Relaxed structures from a DFT study of the asymmetric 85° grain boundary (3 2 -5)/(-2 1 -13) in D023 Al3Zr

They can include metastable forms and reference structures, such as a clean host or a free molecule. Learned potentials proposed many of the starting structures, and made any amorphous part.

A form of the boundary (168 Al and 56 Zr atoms), relaxed in r2SCAN:
224
Lattice="9.0065 0 0.0081 -0.889 14.4372 -0.0052 0.3236 1.7548 30.0331" pbc="T T T"
Al 4.059 7.219 0
Zr 6.421 2.92 0.117
Al 8.131 13.028 0.233
Al 1.567 8.726 0.384
Al 4.058 4.449 0.567
Al 6.524 0.13 0.667
Al 8.125 10.242 0.766
Zr 1.691 5.959 0.995
Al 4.067 1.67 1.098
Zr 5.547 11.747 1.111
Al 8.126 7.468 1.323
Al 1.605 3.176 1.502
Al 3.19 13.297 1.547
Al 5.669 8.979 1.706
Al 8.11 4.701 1.89
Zr 1.715 0.385 1.978
Al 3.174 10.483 2.087
Zr 5.535 6.207 2.247
Al 8.115 1.916 2.331
Al 0.718 12.022 2.515
Al 3.17 7.704 2.665
Al 5.595 3.425 2.837
Al 7.26 13.514 2.776
Zr 0.821 9.242 3.108
Zr 5.544 0.629 3.282
Al 3.192 4.924 3.273
Al 7.256 10.765 3.391
Al 0.702 6.458 3.628
Al 4.719 12.252 3.75
Al 3.165 2.122 3.818
Al 7.253 7.987 3.977
Zr 0.82 3.697 4.175
Al 2.295 13.761 4.167
Zr 4.659 9.453 4.313
Al 0.637 0.873 4.451
Al 7.227 5.253 4.498
Al 2.303 11.024 4.744
Al 7.294 2.551 4.875
Al 4.765 6.653 5.017
Al 6.398 13.869 5.233
Zr -0.082 12.579 5.253
Al 2.322 8.218 5.37
Zr 4.613 3.835 5.6
Al -0.158 9.781 5.76
Al 6.327 11.083 5.908
Al 2.274 5.466 5.997
Al 5.731 1.151 6.32
Zr -0.109 7.034 6.311
Zr 3.836 12.849 6.376
Al 6.373 8.436 6.582
Al 1.525 14.691 6.552
Al 2.057 2.875 6.715
Al 8.601 4.221 6.727
Zr 8.728 1.253 6.988
Al 3.812 10.058 7.034
Al 6.339 5.607 7.159
Al 1.553 11.51 7.296
Zr 3.855 7.201 7.733
Al 6.478 12.871 7.677
Al 1.515 8.872 7.892
Al 4.058 1.91 8.088
Al -0.102 13.346 8.248
Zr 6.737 2.914 8.513
Al 1.331 6.049 8.5
Zr 8.062 10.48 8.507
Al 2.481 13.778 8.824
Al 5.388 9.305 8.911
Al 5.127 14.631 9.024
Al 0.584 3.302 9.067
Al 7.176 7.496 9.089
Zr 3.28 4.223 9.497
Zr 4.355 11.909 9.682
Al 8.696 0.826 9.761
Al 1.585 10.911 9.816
Al 5.933 5.122 9.961
Al 2.372 1.524 10.193
Al 0.449 8.408 10.197
Al 7.032 12.571 10.398
Al 3.296 9.103 10.469
Al 5.063 2.325 10.719
Zr 8.671 5.658 10.701
Al 2.422 6.499 10.979
Zr 0.677 13.351 10.965
Al 7.765 3.034 11.237
Al 6.152 10.009 11.211
Al 3.367 14.015 11.454
Zr 5.123 7.222 11.622
Al -0.268 10.653 11.705
Al 1.514 3.73 11.753
Zr 6.016 14.831 11.881
Al 4.195 4.526 12.249
Al 7.812 7.885 12.299
Al 2.519 11.381 12.255
Al 0.616 1.059 12.496
Al 5.167 12.093 12.653
Al 6.881 5.228 12.822
Zr 1.55 8.585 12.848
Zr 3.334 1.846 12.921
Al 7.849 12.813 13.227
Al 4.254 9.361 13.303
Al 0.63 5.929 13.367
Al 6.015 2.508 13.526
Al 1.56 13.514 13.76
Zr 8.719 3.296 13.938
Al 3.338 6.66 13.886
Zr 6.948 10.026 13.97
Al 4.255 14.234 14.247
Al 0.662 10.787 14.433
Al 6.007 7.382 14.46
Al 2.412 3.943 14.564
Al 6.94 14.953 14.753
Zr 5.098 4.736 14.992
Al -0.269 8.091 15.017
Zr 3.37 11.447 15.042
Al 1.528 1.23 15.28
Al 6.056 12.24 15.469
Al 7.806 5.396 15.6
Al 2.462 8.801 15.573
Al 4.213 1.949 15.786
Zr 1.52 6.157 16.064
Al 5.13 9.523 16.147
Zr -0.251 12.886 16.095
Al 6.908 2.668 16.273
Al 2.454 13.675 16.507
Al 4.214 6.821 16.73
Al 7.839 10.253 16.666
Al 0.619 3.37 16.806
Zr 5.134 14.337 17.112
Zr 6.918 7.598 17.185
Al 1.588 10.954 17.211
Al 3.301 4.09 17.38
Al 7.852 15.124 17.538
Al 0.656 8.298 17.734
Al 5.95 4.802 17.778
Al 4.273 11.657 17.784
Zr 2.453 1.352 18.153
Al 8.736 5.53 18.328
Al 6.954 12.453 18.28
Zr 3.345 8.961 18.411
Al 5.101 2.168 18.579
Al 2.316 6.174 18.822
Al 0.703 13.149 18.796
Zr 7.791 2.832 19.068
Al 6.047 9.683 19.055
Zr -0.203 10.525 19.332
Al 3.405 13.858 19.314
Al 1.437 3.611 19.635
Al 5.172 7.08 19.565
Al 8.019 7.775 19.836
Al 6.096 14.659 19.841
Al 2.535 11.06 20.073
Al 6.883 5.272 20.217
Al -0.228 15.357 20.272
Zr 4.113 4.273 20.351
Zr 5.188 11.959 20.537
Al 1.292 8.686 20.944
Al 3.341 1.552 21.009
Al 7.884 12.881 20.967
Al 3.081 6.878 21.122
Al 5.987 2.405 21.21
Zr 0.406 5.703 21.527
Al 7.137 10.134 21.533
Zr 1.731 13.269 21.521
Al 8.571 2.837 21.785
Al 4.41 14.273 21.945
Al 6.954 7.311 22.142
Zr 4.614 8.982 22.3
Al 1.99 3.312 22.356
Al 6.915 4.673 22.737
Al 2.13 10.576 22.874
Al 4.656 6.125 22.999
Zr -0.26 14.93 23.046
Al -0.133 11.962 23.306
Al 6.411 13.308 23.319
Al 6.943 1.491 23.482
Al 2.095 7.746 23.451
Zr 4.632 3.334 23.658
Zr 8.578 9.149 23.723
Al 2.737 15.032 23.714
Al 6.195 10.717 24.036
Al 2.142 5.1 24.125
Al 8.626 6.401 24.273
Zr 3.856 12.348 24.434
Al 6.146 7.965 24.664
Al 2.071 2.314 24.8
Zr 8.55 3.604 24.78
Al 3.703 9.53 25.016
Al 1.174 13.632 25.158
Al 6.166 5.159 25.29
Al 1.241 10.93 25.535
Al 7.831 15.31 25.583
Zr 3.809 6.73 25.721
Al 6.174 2.422 25.866
Zr 7.648 12.486 25.859
Al 1.215 8.196 26.057
Al 5.303 14.061 26.215
Al 3.75 3.93 26.284
Al 7.766 9.725 26.406
Al 1.212 5.418 26.642
Al 5.276 11.259 26.76
Zr 2.924 15.553 26.751
Zr 7.647 6.941 26.925
Al 2.873 12.757 27.196
Al 1.208 2.669 27.257
Al 5.299 8.479 27.368
Al 7.75 4.161 27.518
Al 0.353 14.267 27.702
Zr 2.933 9.976 27.786
Al 5.294 5.699 27.947
Al 0.358 11.482 28.144
Zr 6.753 15.798 28.055
Al 2.799 7.204 28.327
Al 5.278 2.886 28.486
Al 6.863 13.007 28.531
Al 0.342 8.715 28.711
Zr 2.921 4.436 28.922
Al 4.402 14.513 28.936
Zr 6.778 10.224 29.038
Al 0.343 5.941 29.268
Al 1.944 16.053 29.366
Al 4.41 11.734 29.466
Al 6.901 7.457 29.649
Al 0.337 3.155 29.8
Zr 2.047 13.262 29.916

A form of the boundary (174 Al and 58 Zr atoms), relaxed in r2SCAN:
232
Lattice="9.0065 0 -0.0054 -0.889 14.4372 0.014 3.2396 6.904 31.403" pbc="T T T"
Zr 1.93 2.904 0.084
Al 3.61 13.046 0.268
Al 6.073 8.743 0.415
Al 8.563 4.43 0.524
Al 1.161 14.561 0.655
Al 3.616 10.26 0.804
Al 8.563 1.639 1.048
Zr 6.197 5.955 0.958
Zr 1.034 11.768 1.158
Al 3.621 7.466 1.318
Al 6.075 3.159 1.458
Al 7.672 13.293 1.592
Al 1.159 8.991 1.725
Al 3.624 4.674 1.835
Zr 5.307 14.818 2.031
Al 7.669 10.515 2.129
Zr 1.037 6.191 2.188
Al 3.629 1.886 2.359
Al 5.186 12.021 2.522
Al 7.677 7.742 2.634
Al 1.147 3.415 2.757
Al 2.728 13.534 2.909
Zr 5.317 9.252 3.141
Al 7.667 4.952 3.194
Zr 0.155 15.049 3.25
Al 2.74 10.748 3.437
Al 5.225 6.449 3.558
Al 7.688 2.151 3.677
Al 2.751 7.959 3.92
Al 0.273 12.289 3.857
Zr 5.339 3.685 4.169
Zr 0.138 9.502 4.333
Al 6.79 13.794 4.256
Al 2.757 5.175 4.455
Al 4.299 15.309 4.662
Al 6.787 11.04 4.805
Al 2.774 2.386 4.928
Al 0.209 6.712 4.858
Zr 4.408 12.512 5.188
Zr 9.169 3.924 5.34
Al 6.803 8.215 5.364
Al 1.872 14.066 5.53
Al 4.282 9.786 5.93
Al 8.372 15.57 5.912
Al 1.837 11.318 6.041
Al 6.768 5.337 6.231
Zr 4.467 6.965 6.165
Al 6.857 2.53 6.299
Al 1.819 8.515 6.395
Zr 8.277 12.84 6.518
Al 4.287 4.21 6.888
Al 1.867 5.85 6.943
Al 5.842 14.212 6.892
Al 8.262 10.083 7.046
Al 1.927 2.878 7.372
Zr 3.586 15.77 7.409
Al 5.84 11.435 7.52
Zr 8.36 7.303 7.557
Al 3.396 12.8 7.913
Al 1.045 14.629 8.048
Al 5.992 8.772 8.313
Al 3.384 8.006 8.431
Zr 8.757 4.467 8.457
Al 6.116 3.309 8.614
Zr 7.329 15.885 8.579
Al 0.859 11.86 8.753
Al 2.561 4.84 9.282
Zr 5.281 5.977 9.281
Al 9.013 9.339 9.404
Al 6.16 13.292 9.542
Al 2.548 10.085 9.825
Al 1.564 2.309 9.864
Al 5.186 10.711 10.139
Al 4.217 3.041 10.256
Al 7.934 6.4 10.261
Al 2.577 14.678 10.441
Zr 1.612 7.274 10.469
Zr 8.796 14.022 10.469
Al 7.11 3.846 10.836
Al 7.874 11.395 10.791
Al 4.303 7.999 11.066
Al 9.729 4.57 11.327
Zr 5.211 15.52 11.271
Zr 7.01 8.778 11.4
Al 1.654 12.149 11.41
Al 3.44 5.327 11.802
Al 4.313 12.847 11.781
Al 7.891 16.274 11.847
Al 9.738 9.429 12.112
Al 6.081 6.029 12.263
Al 6.974 13.559 12.488
Zr 1.621 16.925 12.508
Zr 3.434 10.235 12.551
Al 8.845 6.773 12.831
Al 5.213 3.273 12.919
Al 6.128 10.871 13.114
Al 0.708 14.285 13.062
Al 2.518 7.475 13.328
Al 3.444 14.988 13.497
Zr 7.904 3.956 13.579
Zr 8.806 11.658 13.599
Al 5.239 8.198 13.839
Al 1.621 4.739 14.012
Al 6.104 15.721 14.073
Al 2.514 12.289 14.235
Al 7.91 8.906 14.362
Zr 4.33 5.401 14.61
Al 8.816 16.457 14.645
Zr 5.214 13.08 14.655
Al 1.614 9.615 14.915
Al 7.016 6.204 15.063
Al 2.534 17.173 15.155
Al 7.913 13.734 15.297
Al 4.319 10.324 15.437
Al 6.114 3.467 15.699
Zr 9.713 6.839 15.685
Zr 1.625 14.531 15.714
Al 7.019 11.046 15.962
Al 3.425 7.636 16.102
Al 8.804 4.197 16.243
Al 4.322 15.166 16.335
Al 9.724 11.755 16.484
Zr 6.124 8.291 16.743
Al 2.522 4.914 16.753
Zr 7.008 15.969 16.788
Al 3.428 12.464 17.037
Al 8.824 9.081 17.163
Al 5.234 5.649 17.326
Al 9.717 16.632 17.386
Al 6.099 13.173 17.559
Zr 2.532 9.712 17.8
Zr 3.434 17.414 17.82
Al 7.894 6.383 17.901
Al 8.82 13.895 18.07
Al 10.63 7.085 18.337
Al 5.21 10.5 18.284
Al 6.125 18.097 18.479
Al 2.493 14.597 18.567
Zr 7.904 11.136 18.848
Zr 9.717 4.446 18.891
Al 4.365 7.811 18.91
Al 5.257 15.342 19.135
Al 1.6 11.941 19.287
Al 3.447 5.097 19.552
Al 7.025 8.523 19.618
Al 7.898 16.043 19.597
Al 9.684 9.222 19.988
Zr 4.328 12.592 19.999
Zr 6.127 5.85 20.128
Al 1.609 16.801 20.072
Al 7.035 13.371 20.333
Al 3.464 9.975 20.607
Al 4.228 17.524 20.563
Zr 2.542 7.348 20.93
Zr 9.726 14.096 20.93
Al 8.761 6.692 20.958
Al 3.404 14.971 21.138
Al 7.121 18.329 21.142
Al 6.152 10.66 21.26
Al 9.774 19.061 21.534
Al 8.79 11.286 21.573
Al 5.178 8.078 21.857
Al 2.325 12.031 21.994
Zr 6.057 15.394 22.118
Al 8.777 16.53 22.116
Al 10.479 9.511 22.645
Zr 4.009 5.485 22.819
Al 5.222 18.062 22.784
Zr 2.581 16.903 22.942
Al 7.954 13.365 22.968
Al 5.346 12.599 23.085
Al 10.293 6.742 23.351
Al 7.942 8.57 23.486
Zr 2.978 14.067 23.841
Al 5.498 9.936 23.879
Zr 7.752 5.6 23.99
Al 9.411 18.493 24.026
Al 3.076 11.287 24.353
Al 5.496 7.158 24.506
Al 9.471 15.52 24.455
Al 7.051 17.16 24.511
Zr 3.061 8.53 24.881
Al 9.519 12.855 25.004
Al 4.481 18.841 25.099
Zr 6.871 14.406 25.234
Al 4.57 16.034 25.167
Al 9.501 10.052 25.357
Al 2.966 5.8 25.487
Al 7.056 11.584 25.468
Al 9.466 7.304 25.869
Al 4.535 13.156 26.035
Zr 2.169 17.446 26.058
Zr 6.93 8.858 26.21
Al 11.129 14.658 26.541
Al 8.564 18.984 26.471
Al 4.551 10.33 26.594
Al 7.039 6.061 26.736
Al 8.581 16.196 26.944
Al 4.548 7.577 27.142
Zr 11.2 11.868 27.065
Zr 5.999 17.686 27.23
Al 11.065 9.081 27.542
Al 8.587 13.411 27.478
Al 3.65 19.219 27.722
Al 6.113 14.921 27.84
Al 8.598 10.622 27.962
Zr 11.183 6.322 28.148
Al 3.671 16.418 28.205
Zr 6.021 12.118 28.258
Al 8.61 7.836 28.489
Al 10.191 17.955 28.642
Al 3.661 13.629 28.764
Al 6.152 9.349 28.877
Al 7.709 19.484 29.039
Zr 10.301 15.179 29.21
Al 3.669 10.856 29.27
Zr 6.031 6.553 29.367
Al 7.714 16.696 29.563
Al 10.179 12.38 29.674
Al 3.666 8.077 29.806
Al 5.263 18.211 29.941
Al 7.717 13.905 30.08
Zr 10.304 9.602 30.241
Zr 5.141 15.415 30.44
Al 2.775 19.732 30.351
Al 7.722 11.11 30.595
Al 10.177 6.809 30.744
Al 2.775 16.941 30.874
Al 5.265 12.627 30.984
Al 7.728 8.324 31.13
Zr 9.408 18.467 31.315
Al 2.795 14.123 31.403

A form of the boundary (168 Al and 56 Zr atoms), relaxed in r2SCAN:
224
Lattice="9.0065 0 0.0101 -0.889 14.4372 0.0017 3.8162 4.6045 30.2224" pbc="T T T"
Al 6.552 2.921 0.132
Al 8.114 13.041 0.264
Zr 1.687 8.737 0.432
Al 4.058 4.442 0.54
Zr 6.43 0.12 0.616
Al 8.116 10.243 0.788
Al 1.574 5.957 0.962
Al 4.058 1.652 1.058
Al 5.661 11.769 1.175
Al 8.124 7.465 1.332
Zr 1.7 3.183 1.522
Al 3.17 13.291 1.574
Zr 5.546 8.973 1.669
Al 8.14 4.682 1.863
Al 1.586 0.377 1.984
Al 3.169 10.496 2.109
Al 8.15 1.894 2.339
Al 5.665 6.207 2.268
Zr 0.816 12.022 2.547
Zr 5.539 3.413 2.723
Al 3.168 7.708 2.668
Al 7.241 13.543 2.862
Al 0.697 9.217 3.067
Al 3.179 4.945 3.22
Al 5.639 0.631 3.277
Al 7.225 10.738 3.438
Al 3.179 2.165 3.737
Zr 0.831 6.44 3.719
Zr 4.637 12.271 3.757
Al 7.264 7.956 3.977
Al 0.769 3.667 4.192
Al 2.299 13.802 4.241
Al 4.739 9.501 4.321
Al 7.274 5.174 4.478
Zr 0.834 0.886 4.656
Al 7.26 2.442 4.823
Al 2.27 11.029 4.801
Zr 4.651 6.712 4.908
Al 8.834 12.509 5.103
Al 4.692 3.942 5.435
Al 2.296 8.212 5.362
Al 6.305 14.012 5.405
Zr 8.97 9.73 5.762
Zr 4.648 1.156 5.901
Al 6.247 11.357 6.046
Al 2.347 5.41 6.132
Al 9.042 6.906 6.5
Al 6.328 8.581 6.453
Al 2.311 2.623 6.575
Al 3.832 12.809 6.573
Zr 8.95 4.118 6.9
Al 6.445 5.803 6.917
Zr 3.734 9.955 6.914
Al 8.349 1.382 6.978
Al 1.463 14.232 6.968
Al 6.363 2.983 7.31
Zr 7.989 13.173 7.616
Al 1.368 11.44 7.708
Al 4.188 7.246 7.781
Al 7.694 10.452 8.085
Al 5.419 14.552 8.09
Zr 4.109 4.358 8.342
Al 7.79 7.861 8.615
Al 1.576 8.572 8.644
Al 3.594 1.434 8.863
Zr 5.246 11.868 8.935
Al 9.041 15.586 8.911
Al 6.928 4.794 9.223
Zr 9.569 5.807 9.62
Al 4.138 9.237 9.646
Al 5.996 2.292 9.832
Zr 1.435 13.396 9.895
Al 8.644 3.038 10.142
Al 7.847 12.122 10.137
Al 3.235 6.443 10.175
Al 6.696 9.756 10.32
Al 4.159 13.982 10.489
Al 2.321 3.709 10.613
Al 0.804 10.526 10.599
Zr 5.968 7.081 10.74
Zr 6.921 14.735 10.787
Al 3.301 11.365 11.183
Al 5.007 4.45 11.273
Al 8.687 7.918 11.263
Al 9.577 15.458 11.59
Al 7.78 5.174 11.847
Al 5.878 12.069 11.833
Zr 4.145 1.831 11.913
Zr 2.36 8.567 11.881
Al 1.472 5.896 12.351
Al 5.044 9.306 12.403
Al 8.787 12.854 12.386
Al 6.88 2.471 12.499
Al 2.428 13.521 12.763
Al 4.17 6.618 12.933
Zr 9.578 3.279 12.971
Zr 7.806 10.033 12.958
Al 5.102 14.264 13.28
Al 1.515 10.816 13.409
Al 6.874 7.346 13.471
Al 3.264 3.931 13.574
Al 7.773 14.97 13.814
Zr 5.977 4.694 14.022
Al 9.578 8.07 14.017
Zr 4.196 11.466 14.071
Al 1.498 15.682 14.334
Al 6.894 12.255 14.511
Al 3.271 8.797 14.582
Al 8.671 5.341 14.675
Al 4.191 16.384 14.841
Zr 2.365 6.142 15.087
Al 5.984 9.524 15.109
Zr 9.602 12.906 15.131
Al 7.777 2.663 15.377
Al 3.296 13.707 15.542
Al 8.697 10.25 15.635
Al 5.074 6.792 15.707
Al 10.47 3.366 15.883
Zr 7.771 7.582 16.147
Al 2.39 10.978 16.2
Zr 5.991 14.353 16.195
Al 4.195 4.078 16.403
Al 8.703 15.117 16.643
Al 5.094 11.702 16.747
Al 10.453 8.232 16.808
Al 6.865 4.784 16.937
Zr 2.39 15.769 17.246
Zr 4.162 9.014 17.259
Al 7.797 12.429 17.284
Al 9.539 5.526 17.454
Al 5.088 16.577 17.718
Al 3.18 6.193 17.832
Al 6.924 9.742 17.814
Al 10.496 13.152 17.866
Zr 9.608 10.481 18.336
Zr 7.822 17.217 18.305
Al 6.09 6.978 18.385
Al 4.188 13.873 18.37
Al 2.39 3.59 18.628
Al 6.961 14.598 18.944
Al 8.667 7.683 19.034
Al 3.281 11.129 18.955
Zr 5.047 4.312 19.43
Zr 5.999 11.966 19.477
Al 2.157 8.521 19.608
Al 9.647 15.339 19.604
Al 7.809 5.065 19.728
Al 5.272 9.292 19.898
Al 8.733 12.604 20.042
Al 4.12 6.926 20.08
Al 3.324 16.01 20.075
Zr 10.533 5.651 20.322
Al 5.972 16.756 20.386
Al 7.83 9.81 20.572
Zr 2.398 13.241 20.598
Al 5.04 14.254 20.994
Al 2.927 3.461 21.306
Zr 6.721 7.179 21.282
Al 8.374 17.613 21.354
Al 10.392 10.475 21.573
Al 4.177 11.186 21.602
Zr 7.858 14.69 21.875
Al 6.548 4.495 22.127
Al 4.274 8.595 22.133
Al 7.779 11.802 22.437
Al 10.6 7.608 22.51
Zr 3.978 5.874 22.601
Al 5.604 16.065 22.907
Al 10.505 4.816 23.249
Al 3.618 17.666 23.239
Zr 8.233 9.093 23.304
Al 5.523 13.244 23.3
Zr 3.018 14.929 23.317
Al 8.136 6.238 23.644
Al 9.657 16.424 23.642
Al 2.925 12.141 23.717
Al 5.64 10.467 23.765
Al 9.621 13.637 24.085
Al 5.721 7.69 24.171
Zr 7.32 17.891 24.317
Zr 2.998 9.317 24.455
Al 5.663 5.035 24.812
Al 7.276 15.105 24.782
Al 9.671 10.836 24.855
Al 3.134 6.538 25.114
Zr 7.317 12.336 25.309
Al 9.698 8.018 25.416
Al 4.707 16.606 25.394
Zr 11.134 18.162 25.561
Al 4.693 13.874 25.739
Al 7.228 9.546 25.897
Al 9.669 5.245 25.976
Al 11.198 15.381 26.025
Al 4.704 11.091 26.241
Zr 7.33 6.777 26.46
Zr 11.137 12.607 26.498
Al 8.788 16.882 26.48
Al 4.743 8.31 26.779
Al 6.329 18.417 26.94
Al 8.788 14.103 26.997
Al 11.27 9.83 27.15
Al 4.727 5.504 27.355
Al 8.8 11.339 27.549
Zr 6.429 15.634 27.494
Zr 11.152 7.025 27.671
Al 6.302 12.84 27.95
Al 3.818 17.153 27.878
Al 8.798 8.552 28.108
Al 10.382 18.671 28.234
Al 3.827 14.366 28.355
Zr 6.422 10.074 28.548
Al 8.798 5.756 28.643
Zr 10.268 15.865 28.695
Al 3.844 11.582 28.885
Al 6.306 7.278 29.042
Al 7.91 17.396 29.16
Al 10.393 13.091 29.256
Al 3.852 8.805 29.429
Zr 5.537 18.928 29.601
Al 7.909 14.605 29.677
Zr 10.28 10.311 29.786
Al 3.854 6.007 29.953
Al 5.416 16.126 30.085
Al 7.875 11.823 30.222

A form of the boundary (168 Al and 56 Zr atoms), relaxed in r2SCAN:
224
Lattice="9.0065 0 0.0082 -0.889 14.4372 -0.0085 0.3241 1.7591 30.0317" pbc="T T T"
Al 4.059 7.219 0
Zr 6.421 2.92 0.116
Al 8.131 13.028 0.234
Al 1.567 8.726 0.385
Al 4.058 4.448 0.567
Al 6.524 0.13 0.667
Al 8.125 10.242 0.766
Zr 1.691 5.959 0.995
Al 4.067 1.67 1.097
Zr 5.547 11.747 1.112
Al 8.126 7.468 1.323
Al 1.604 3.175 1.501
Al 3.19 13.297 1.548
Al 5.668 8.979 1.707
Al 8.11 4.701 1.889
Zr 1.715 0.385 1.979
Al 3.174 10.484 2.087
Zr 5.535 6.206 2.247
Al 8.115 1.915 2.331
Al 0.717 12.022 2.516
Al 3.169 7.704 2.665
Al 5.595 3.425 2.836
Al 7.26 13.514 2.777
Zr 0.821 9.243 3.109
Zr 5.544 0.629 3.282
Al 3.192 4.924 3.272
Al 7.256 10.765 3.392
Al 0.702 6.457 3.626
Al 3.165 2.122 3.818
Al 4.718 12.252 3.75
Al 7.253 7.986 3.976
Zr 0.82 3.697 4.174
Al 2.294 13.761 4.168
Zr 4.659 9.452 4.314
Al 0.637 0.872 4.451
Al 7.226 5.252 4.497
Al 2.303 11.023 4.744
Al 7.294 2.55 4.874
Al 4.764 6.652 5.017
Al 6.397 13.869 5.235
Zr -0.082 12.579 5.253
Al 2.322 8.219 5.37
Zr 4.612 3.834 5.599
Al -0.158 9.781 5.76
Al 6.326 11.082 5.908
Al 2.273 5.465 5.997
Al 5.73 1.151 6.318
Zr -0.11 7.033 6.309
Zr 3.836 12.849 6.377
Al 6.371 8.435 6.58
Al 1.524 14.69 6.553
Al 2.057 2.873 6.713
Al 8.6 4.219 6.726
Zr 8.728 1.252 6.988
Al 3.812 10.057 7.035
Al 6.336 5.605 7.158
Al 1.552 11.508 7.295
Zr 3.852 7.2 7.732
Al 6.478 12.869 7.679
Al 1.514 8.872 7.891
Al 4.058 1.908 8.087
Al -0.103 13.345 8.247
Zr 6.737 2.911 8.513
Al 1.33 6.049 8.501
Zr 8.061 10.479 8.507
Al 2.481 13.775 8.824
Al 5.39 9.3 8.912
Al 5.126 14.629 9.023
Al 0.584 3.301 9.066
Al 7.183 7.493 9.08
Zr 3.281 4.222 9.494
Zr 4.356 11.907 9.681
Al 8.696 0.825 9.761
Al 1.586 10.911 9.815
Al 5.934 5.122 9.96
Al 2.372 1.522 10.192
Al 0.449 8.408 10.197
Al 7.031 12.57 10.398
Al 3.295 9.101 10.467
Al 5.063 2.323 10.719
Zr 8.672 5.657 10.702
Al 2.422 6.498 10.979
Zr 0.676 13.35 10.965
Al 7.765 3.032 11.237
Al 6.153 10.008 11.211
Al 3.367 14.012 11.454
Zr 5.124 7.221 11.622
Al -0.268 10.651 11.705
Al 1.514 3.729 11.752
Zr 6.015 14.83 11.88
Al 4.196 4.525 12.248
Al 7.812 7.885 12.299
Al 2.519 11.379 12.254
Al 0.616 1.057 12.495
Al 5.167 12.091 12.653
Al 6.881 5.227 12.823
Zr 1.551 8.584 12.848
Zr 3.335 1.844 12.92
Al 7.849 12.812 13.227
Al 4.255 9.36 13.303
Al 0.63 5.928 13.367
Al 6.015 2.506 13.526
Al 1.56 13.513 13.76
Zr 8.719 3.295 13.938
Al 3.338 6.658 13.885
Zr 6.948 10.025 13.969
Al 4.255 14.233 14.247
Al 0.663 10.786 14.432
Al 6.007 7.381 14.46
Al 2.412 3.941 14.564
Al 6.941 14.952 14.752
Zr 5.098 4.735 14.991
Al -0.269 8.09 15.016
Zr 3.344 11.462 15.04
Al 1.501 1.244 15.279
Al 6.029 12.255 15.468
Al 7.779 5.411 15.599
Al 2.435 8.815 15.572
Al 4.187 1.963 15.785
Zr 1.493 6.171 16.062
Al 5.103 9.538 16.146
Zr -0.278 12.902 16.093
Al 6.882 2.684 16.272
Al 2.427 13.69 16.505
Al 4.187 6.836 16.728
Al 7.812 10.268 16.664
Al 0.593 3.385 16.805
Zr 5.107 14.352 17.111
Zr 6.891 7.613 17.184
Al 1.561 10.969 17.209
Al 3.275 4.105 17.379
Al 7.826 15.139 17.536
Al 0.629 8.311 17.732
Al 5.923 4.817 17.777
Al 4.246 11.672 17.784
Zr 2.427 1.366 18.152
Al 8.71 5.545 18.327
Al 6.927 12.468 18.279
Zr 3.318 8.975 18.409
Al 5.074 2.184 18.577
Al 2.288 6.189 18.82
Al 0.677 13.164 18.794
Zr 7.765 2.847 19.067
Al 6.02 9.699 19.052
Zr -0.23 10.54 19.329
Al 3.379 13.873 19.313
Al 1.41 3.626 19.633
Al 5.146 7.096 19.564
Al 7.992 7.788 19.835
Al 6.07 14.674 19.84
Al 2.508 11.074 20.072
Al 6.856 5.285 20.217
Zr 4.086 4.29 20.35
Al -0.254 15.371 20.271
Zr 5.161 11.974 20.537
Al 3.315 1.567 21.009
Al 1.259 8.704 20.951
Al 7.858 12.895 20.966
Al 3.052 6.896 21.12
Al 5.96 2.421 21.207
Zr 0.38 5.717 21.524
Al 7.112 10.147 21.531
Zr 1.704 13.285 21.518
Al 8.544 2.851 21.784
Al 4.384 14.289 21.944
Al 6.927 7.324 22.14
Zr 4.589 8.997 22.299
Al 1.964 3.328 22.353
Al 6.889 4.688 22.737
Al 2.106 10.591 22.873
Al 4.63 6.139 22.996
Zr -0.287 14.944 23.043
Al -0.159 11.978 23.306
Al 6.385 13.323 23.318
Al 6.917 1.506 23.478
Al 2.071 7.761 23.451
Zr 4.606 3.347 23.655
Zr 8.551 9.163 23.722
Al 2.711 15.045 23.713
Al 6.168 10.731 24.034
Al 2.115 5.114 24.123
Al 8.6 6.415 24.271
Zr 3.829 12.362 24.433
Al 6.12 7.978 24.662
Al 2.044 2.328 24.797
Zr 8.524 3.618 24.778
Al 3.678 9.544 25.015
Al 1.147 13.647 25.157
Al 6.139 5.173 25.287
Al 1.216 10.944 25.534
Al 7.805 15.324 25.58
Zr 3.783 6.744 25.718
Al 6.147 2.436 25.863
Zr 7.622 12.5 25.857
Al 1.189 8.21 26.056
Al 5.276 14.075 26.213
Al 3.724 3.944 26.281
Al 7.74 9.739 26.405
Al 1.185 5.431 26.639
Zr 2.898 15.567 26.749
Al 5.25 11.273 26.759
Zr 7.62 6.954 26.923
Al 2.846 12.771 27.195
Al 1.182 2.683 27.254
Al 5.272 8.492 27.366
Al 7.724 4.174 27.516
Al 0.326 14.281 27.701
Zr 2.907 9.99 27.785
Al 5.267 5.713 27.944
Al 0.331 11.496 28.143
Zr 6.727 15.811 28.053
Al 2.773 7.217 28.325
Al 5.252 2.9 28.484
Al 6.837 13.021 28.53
Al 0.316 8.729 28.709
Zr 2.895 4.449 28.919
Al 4.375 14.527 28.934
Zr 6.751 10.237 29.037
Al 0.317 5.955 29.265
Al 1.918 16.066 29.364
Al 4.384 11.748 29.465
Al 6.874 7.471 29.647
Al 0.311 3.168 29.798
Zr 2.021 13.276 29.915
